Relaxed surfaces of Cu2SnSe2S (Cmc21)

Miller indices refer to the conventional cell with roughly a = 11.7 Å, b = 6.8 Å, c = 6.5 Å. A slab's termination, or an adsorbate's site, needn't be the most stable one. Unless it was free, the lattice is the bulk crystal's, which may come from another functional.

A (100) slab (8 Cu, 4 S, 8 Se and 4 Sn atoms), relaxed in PBEsol:
24
Lattice="6.4946 0 0 0 6.7826 0 0 0 24.4005" pbc="T T F"
Se 0.887 1.095 7.094
Se 4.135 5.687 7.094
Cu 3.048 0.818 7.914
Cu 6.295 5.965 7.914
Sn 0.092 2.146 9.243
Sn 3.339 4.637 9.243
S 4.04 2.205 9.278
S 0.793 4.577 9.278
Cu 3.286 1.169 11.118
Cu 0.039 5.613 11.118
Se 0.925 1.04 11.383
Se 4.173 5.743 11.383
Se 4.173 2.351 13.018
Se 0.925 4.431 13.018
Cu 0.039 2.222 13.283
Cu 3.286 4.56 13.283
S 0.793 1.186 15.122
S 4.04 5.597 15.122
Sn 3.339 1.245 15.158
Sn 0.092 5.537 15.158
Cu 6.295 2.574 16.487
Cu 3.048 4.209 16.487
Se 4.135 2.296 17.307
Se 0.887 4.487 17.307

A (001) slab (8 Cu, 4 S, 8 Se and 4 Sn atoms), relaxed in PBEsol with the first 12 atoms held:
24
Lattice="6.8061 0 0 3.4264 5.8807 0 0 0 24.8954" pbc="T T F"
Sn 5.713 1.902 10.415
Cu 2.381 3.923 10.387
Cu 5.644 5.798 10.387
S 4.499 4.015 11.113
Se 1.308 1.958 11.261
Se 7.882 5.737 11.261
Cu 4.589 0.083 13.635
Cu 7.851 1.958 13.635
Sn 4.519 3.979 13.663
S 5.734 1.866 14.36
Se 2.351 0.144 14.508
Se 8.925 3.922 14.508
Sn 4.629 3.788 6.565
Cu 1.15 1.823 7.822
Cu 8.079 5.804 7.822
S 5.762 1.817 7.917
Se 2.375 3.78 7.99
Se 5.77 5.732 7.99
Cu 2.343 3.929 16.921
Cu 5.658 5.835 16.921
Sn 5.673 1.971 16.98
S 4.493 4.025 17.502
Se 1.295 1.966 17.76
Se 7.882 5.752 17.76

A (021) slab (16 Cu, 8 S, 16 Se and 8 Sn atoms), relaxed in PBEsol with the first 18 atoms held:
48
Lattice="9.4076 0 0 -2.0047 9.1915 0 0 0 25.7219" pbc="T T F"
S 4.991 3.557 11.347
Se 2.581 0.631 11.586
Se 7.337 6.536 11.586
Se 0.925 4.123 11.938
Se 3.572 7.409 11.938
S 8.126 1.032 12.041
Cu 0.752 1.81 12.57
Sn 3.246 4.963 12.563
Cu 5.794 8.071 12.57
Sn 6.351 2.461 13.184
Cu -0.523 5.583 13.152
Cu 1.837 8.513 13.152
S 0.507 7.168 14.353
Se 4.858 0.956 14.592
Se 7.504 4.242 14.592
Se 1.093 1.829 14.944
Se 5.849 7.734 14.944
S 3.643 4.643 15.047
Sn 5.073 3.491 7.74
Se 2.474 3.092 8.376
Se 4.909 6.116 8.376
S -2 9.188 8.422
S 1.282 6.544 8.839
Se 5.426 0.461 8.931
Se 8.108 3.792 8.931
Cu 1.712 1.104 9.298
Cu 6.689 7.284 9.298
Sn 7.699 1.376 9.558
Cu 0.954 4.468 9.558
Cu 3.241 7.307 9.558
Cu 3.968 2.016 10.023
Cu 6.278 4.885 10.023
Sn -0.242 7.772 10.187
Sn -1.232 8.57 15.644
Cu 3.344 2.469 15.707
Cu 5.703 5.398 15.707
Cu 6.45 0.017 16.17
Cu 8.761 2.886 16.17
Sn 1.848 6.089 16.258
S 7.427 1.595 17.419
Sn 5.572 3.089 17.627
Se 0.353 4.53 17.587
Se 3.052 7.881 17.587
Cu -1.285 6.144 17.816
Cu 1.126 9.138 17.816
S -0.924 8.321 18.015
Se 3.231 2.257 18.095
Se 5.887 5.554 18.095

A (010) slab (16 Cu, 8 S, 16 Se and 8 Sn atoms), relaxed in PBEsol:
48
Lattice="6.4946 0 0 0 11.802 0 0 0 25.7526" pbc="T T F"
Sn 3.185 5.901 6.963
Se 0.887 2.123 7.098
Se 0.887 9.679 7.098
S 0.773 5.901 7.473
Cu 3.04 1.954 7.922
Cu 3.04 9.848 7.922
Sn 0.106 0 8.219
S 4.015 0 8.266
Cu 0.06 3.996 8.309
Cu 0.06 7.806 8.309
Se 4.176 3.913 8.447
Se 4.176 7.889 8.447
Se 0.913 3.778 10.539
Se 0.913 8.024 10.539
Cu 3.278 4.007 10.636
Cu 3.278 7.795 10.636
S 0.719 0 10.698
Sn 3.271 0 10.69
S 3.978 5.901 11.631
Cu 0.015 1.889 11.695
Sn 0.05 5.901 11.676
Cu 0.015 9.913 11.695
Se 4.144 2.118 11.846
Se 4.144 9.684 11.846
Se 0.897 2.118 13.907
Se 0.897 9.684 13.907
Cu 3.262 1.889 14.058
S 0.731 5.901 14.121
Sn 3.298 5.901 14.076
Cu 3.262 9.913 14.058
Sn 0.024 0 15.063
S 3.966 0 15.055
Cu 0.031 4.007 15.116
Cu 0.031 7.795 15.116
Se 4.16 3.778 15.214
Se 4.16 8.024 15.214
Se 0.929 3.913 17.306
Se 0.929 7.889 17.306
Cu 3.308 3.996 17.444
Cu 3.308 7.806 17.444
S 0.768 0 17.487
Sn 3.354 0 17.534
Cu 6.287 1.954 17.831
Cu 6.287 9.848 17.831
S 4.02 5.901 18.28
Se 4.135 2.123 18.654
Se 4.135 9.679 18.654
Sn 6.433 5.901 18.79

A (110) slab (8 Cu, 4 S, 8 Se and 4 Sn atoms), relaxed in PBEsol with the first 8 atoms held:
24
Lattice="6.4946 0 0 0 6.8061 0 0 0 24.3197" pbc="T T F"
Cu 0.006 1.045 11.207
Se 4.127 1.308 11.206
S 0.732 5.734 11.299
Sn 3.282 5.713 11.263
Se 0.88 2.351 13.021
Cu 0.006 4.589 13.082
Cu 3.254 2.217 13.247
Se 4.127 4.456 13.309
Se 4.201 1.438 7.145
Se 1.189 5.768 7.234
Cu 6.236 0.652 7.761
Cu 3.395 6.278 7.987
Cu 3.304 2.27 9.125
Sn 0.107 4.496 9.158
S 4.02 4.483 9.165
Se 0.931 2.06 9.258
S 3.979 1.114 15.05
Sn 6.491 1.12 15.094
Se 0.907 5.523 15.085
Cu 3.27 5.781 15.135
Cu 6.188 4.11 16.54
S 0.784 2.287 17.079
Se 4.062 4.741 17.101
Sn 3.444 2.207 17.426

A (310) slab (16 Cu, 8 S, 16 Se and 8 Sn atoms), relaxed in PBEsol:
48
Lattice="6.4946 0 0 0 11.7614 0 0 0 25.8177" pbc="T T F"
Sn 0.095 7.827 6.773
Se 4.065 3.993 7.128
Se 4.162 0.217 7.193
S 4.018 7.772 7.317
Cu 6.19 3.945 7.909
Cu 6.326 11.708 7.959
Se 0.987 2.017 8.205
Cu 3.241 5.854 8.28
Cu 3.395 2.158 8.412
S 0.825 9.808 8.419
Sn 3.353 9.876 8.39
Se 0.872 5.876 8.458
Se 4.123 6.048 10.527
Cu 0.019 9.848 10.516
Sn 0.034 1.931 10.604
S 3.954 1.914 10.597
Cu 6.493 5.842 10.663
Se 4.148 9.836 10.829
Se 0.885 7.872 11.581
Cu 3.258 0.108 11.721
Sn 3.278 4.02 11.828
S 0.721 4.057 11.847
Cu 3.258 7.844 11.839
Se 0.9 11.627 11.865
Se 4.147 0.161 13.952
Cu 0.011 3.945 13.978
S 3.968 7.731 13.97
Sn 0.03 7.769 13.989
Cu 0.01 11.681 14.097
Se 4.133 3.916 14.237
Se 0.9 1.953 14.988
Cu 3.246 5.947 15.155
S 0.707 9.874 15.221
Sn 3.282 9.858 15.214
Cu 3.266 1.941 15.301
Se 0.876 5.74 15.291
Sn 0.106 1.913 17.428
S 4.073 1.981 17.398
Se 4.12 5.913 17.36
Cu 0.147 9.63 17.406
Cu 6.488 5.935 17.537
Se 4.234 9.771 17.613
Cu 3.079 0.081 17.859
Cu 2.943 7.843 17.908
S 0.771 4.016 18.501
Se 0.915 11.571 18.625
Se 0.818 7.795 18.689
Sn 3.342 3.962 19.044

A (130) slab (20 Cu, 10 S, 20 Se and 10 Sn atoms), relaxed in PBEsol:
60
Lattice="6.4946 0 0 0 18.0248 0 0 0 25.2497" pbc="T T F"
S 0.872 17.581 7.111
Se 4.241 1.998 7.723
Se 0.847 13.884 7.676
Cu 6.316 1.111 8.194
Sn 2.992 17.895 8.173
Se 0.876 9.734 8.468
Cu 2.99 13.827 8.529
Cu 0.172 16.009 8.53
Se 4.317 15.739 8.609
Sn 3.157 5.929 9.032
Sn 0.092 12.015 9.205
Cu 3.032 9.997 9.272
S 3.994 11.995 9.256
S 0.732 6.049 9.497
Cu 3.332 2.021 9.97
Se 0.935 2.301 9.953
Cu 0.055 8.087 9.979
Se 4.164 8.153 10.115
Cu 6.454 4.387 10.719
Cu 3.33 16.386 10.717
Se 4.096 4.166 10.808
Se 0.96 16.108 10.803
Sn 0.116 0.401 11.436
S 4.07 0.402 11.427
S 0.705 12.463 11.641
Sn 3.265 12.464 11.641
Se 0.893 8.735 12.12
Cu 3.249 8.523 12.27
Cu 0.001 14.497 12.314
Se 4.146 14.774 12.337
Se 0.899 4.527 12.913
Cu 3.248 4.804 12.935
Cu 0.002 10.778 12.98
Se 4.141 10.566 13.13
Sn 0.018 6.837 13.608
S 3.953 6.837 13.608
S 0.823 0.874 13.823
Sn 3.363 0.875 13.814
Se 4.207 3.193 14.447
Se 0.849 15.135 14.442
Cu 0.083 2.915 14.532
Cu 3.207 14.914 14.53
Se 0.916 11.148 15.135
Cu 3.302 11.214 15.271
Se 4.183 17 15.296
Cu 0.084 17.28 15.279
S 3.979 13.252 15.753
S 0.747 7.306 15.994
Sn 3.34 7.286 16.045
Cu 6.279 9.304 15.978
Sn 6.404 13.372 16.218
Se 1.07 3.562 16.64
Cu 3.419 3.292 16.72
Cu 6.238 5.474 16.721
Se 4.124 9.567 16.782
Cu 3.069 0.165 17.055
Sn 6.24 1.406 17.077
Se 0.994 17.303 17.527
Se 4.094 5.417 17.574
S 4.12 1.72 18.139

A (111) slab (12 Cu, 6 S, 12 Se and 6 Sn atoms), relaxed in PBEsol with the first 12 atoms held:
36
Lattice="6.8061 0 0 -3.4264 8.7614 0 0 0 26.8023" pbc="T T F"
S 2.307 6.966 11.499
Cu -1.045 3.716 11.666
S 1.072 3.117 12.086
Cu 1.162 8.701 12.334
Se -1.076 8.012 12.875
Sn 2.287 5.052 13.184
Se 4.687 4.387 13.709
Sn 1.093 1.251 13.823
Se 5.498 0.662 14.433
Cu -1.209 6.405 14.636
Cu 4.425 2.628 15.303
Se 1.029 5.799 15.268
S 5.585 2.874 6.989
S 1.251 7.83 7.677
Cu -0.617 8.595 8.3
Se 2.288 4.039 8.375
Cu 4.601 4.188 8.404
Sn 5.618 1.22 8.647
Sn 1.151 6.02 9.434
Se 1.146 0.591 9.574
Se -1.296 5.512 10.099
Cu 2.301 2.612 10.255
Se 4.483 1.825 10.898
Cu -2.393 7.441 10.968
S 2.312 2.133 15.854
Cu 2.307 7.722 16.092
S -2.381 6.995 16.43
Cu 1.216 3.895 16.747
Se -1.098 3.349 17.159
Sn 2.16 0.161 17.551
Cu 1.581 6.147 17.906
Se 1.19 8.401 18.157
Cu 6.128 1.443 18.354
Sn 4.673 5.367 18.634
Se 2.273 4.235 18.882
Se 0.999 0.656 19.679

A (312) slab (20 Cu, 10 S, 20 Se and 10 Sn atoms), relaxed in PBEsol with the first 21 atoms held:
60
Lattice="9.4076 0 0 0.0338 11.7614 0 0 0 25.5744" pbc="T T F"
Sn 8.641 1.899 11.348
Cu 8.69 9.802 11.284
Cu 8.571 5.796 11.386
S 4.451 7.743 11.839
Se 4.55 0.14 11.927
Se 4.382 3.918 12.098
Cu 3.121 5.959 12.099
Cu 3.002 1.953 12.201
Sn 3.09 9.855 12.178
S 8.244 4.009 12.697
Se 8.516 7.833 12.652
Se 8.348 11.611 12.822
Cu 6.211 3.915 13.634
Sn 6.196 7.774 13.697
Cu 6.126 11.67 13.736
S 1.972 1.856 14.188
Se 2.105 6.015 14.276
Cu 0.642 0.072 14.449
Se 1.937 9.792 14.447
Sn 0.611 3.968 14.527
Cu 0.557 7.827 14.551
Sn 7.706 9.884 7.149
S 9.395 7.878 7.252
Se 0.136 11.758 7.265
Se 9.181 3.914 7.43
Cu 8.387 1.853 8.037
S 3.671 3.816 8
Cu 8.493 6.013 7.963
Se 4.03 8.721 8.051
Se 3.883 11.14 8.152
Cu 1.618 3.959 8.82
Sn 1.691 7.934 8.988
Cu 1.717 11.663 9.022
S 6.787 1.822 9.572
Sn 5.295 3.966 9.694
Se 6.895 6.047 9.669
Se 6.997 9.825 9.717
Cu 5.56 11.715 9.732
Cu 5.485 8.001 9.83
Se 1.589 1.973 10.28
S 1.284 9.958 10.42
Se 1.411 5.806 10.457
Se 6.032 1.943 14.929
S 5.794 9.85 14.979
Se 5.756 5.714 15.163
Cu 3.766 9.807 16.012
Sn 3.752 1.937 16.137
Cu 3.523 5.816 16.248
Cu 7.781 6.162 16.193
Cu 7.908 1.918 16.309
S 9.044 7.882 16.59
Cu 1.764 11.267 16.722
Se 8.928 11.647 16.671
Se 8.73 4.034 16.807
Sn 7.222 9.642 17.239
Cu 1.518 4.263 17.382
Se 3.726 7.896 17.445
S 3.622 3.937 17.532
Se 3.818 11.628 17.621
Sn 1.518 6.827 18.108

A (101) slab (16 Cu, 8 S, 16 Se and 8 Sn atoms), relaxed in PBEsol with the first 20 atoms held:
48
Lattice="6.7826 0 0 0 13.4709 0 0 0 25.5044" pbc="T T F"
Se 2.345 4.463 10.64
Se 1.046 11.198 10.64
Sn 1.198 6.719 10.916
Sn 2.193 13.454 10.916
S 5.543 6.382 11.528
S 4.631 13.118 11.528
Cu 5.606 1.645 11.799
Cu 4.568 8.381 11.799
Se 1.046 1.424 12.674
Se 2.345 8.16 12.674
Cu 2.215 3.518 12.83
Cu 1.177 10.254 12.83
Se 4.438 2.897 13.485
Se 5.736 9.633 13.485
Sn 5.585 5.153 13.761
Sn 4.589 11.889 13.761
S 1.239 4.817 14.373
S 2.152 11.552 14.373
Cu 1.177 0.08 14.644
Cu 2.215 6.815 14.644
Sn 4.6 1.839 7.525
Sn 5.574 8.575 7.525
Se 4.83 6.044 7.661
Se 5.344 12.779 7.661
Cu 0.335 0.468 8.375
Cu 3.056 7.203 8.375
S 2.268 1.263 8.819
S 1.123 7.998 8.819
Cu 0.936 2.837 9.601
Cu 2.455 9.572 9.601
Se 5.434 2.97 9.825
Se 4.74 9.705 9.825
Cu 4.524 5.215 9.861
Cu 5.65 11.95 9.861
Se 4.454 6.633 15.511
Se 5.72 13.368 15.511
Cu 4.491 1.977 15.719
Cu 5.683 8.713 15.719
Se 2.297 1.29 16.36
Se 1.095 8.025 16.36
Sn 1.096 3.534 16.65
Sn 2.296 10.27 16.65
Cu 4.159 4.868 17.08
Cu 6.015 11.603 17.08
S 5.541 3.203 17.25
S 4.633 9.938 17.25
Se 2.201 5.152 18.201
Se 1.19 11.888 18.201
